Relaxed structures from a DFT study of the aqueous cleavage of the Hf-O bond of Hf(OH)3-OHf(OH)3 (a cluster model of HfO2) by acid hydrolysis with H3O⁺; no further explicit waters, hydrolysis

They can include metastable forms and fragments. Learned potentials proposed many of the starting structures.

The reactants' complex (9 H, 2 Hf and 8 O atoms, charge +1, singlet), relaxed in B3LYP-D4 in a continuum of water:
19
pbc="F F F"
O 2.477 -0.965 -0.308
Hf 1.462 0.106 -1.696
O 2.438 1.731 -2.288
O 1.082 -0.983 -3.322
O -0.165 0.479 -0.665
Hf -1.062 0.07 1.053
O -1.195 1.266 2.632
O 0.844 -0.812 1.71
O -2.108 -1.588 1.348
O -2.817 1.179 0.17
H 3.436 -0.937 -0.175
H 2.37 2.621 -1.914
H 0.507 -1.761 -3.354
H -0.808 2.147 2.744
H 1.569 -0.958 1.016
H -2.215 -2.328 0.734
H -3.642 1.249 0.681
H -3.073 0.991 -0.749
H 0.899 -1.507 2.384

The products' complex (9 H, 2 Hf and 8 O atoms, charge +1, singlet), relaxed in B3LYP-D4 in a continuum of water:
19
pbc="F F F"
O 0.145 1.956 0.346
Hf -1.279 0.815 1.24
O -0.355 -0.667 2.206
O -2.328 1.909 2.482
O -2.304 -0.073 -0.218
Hf 1.344 -1.247 -1.337
O -0.529 -1.408 -1.892
O 1.734 0.852 -1.264
O 2.437 -2.327 -2.578
O 1.5 -1.801 0.528
H 0.441 2.802 0.715
H -0.265 -0.745 3.167
H -3.228 2.261 2.435
H -1.234 -0.988 -1.343
H 1.872 1.372 -2.073
H 3.159 -2.93 -2.347
H -3.076 0.31 -0.661
H 0.861 -1.475 1.21
H 1.105 1.382 -0.618
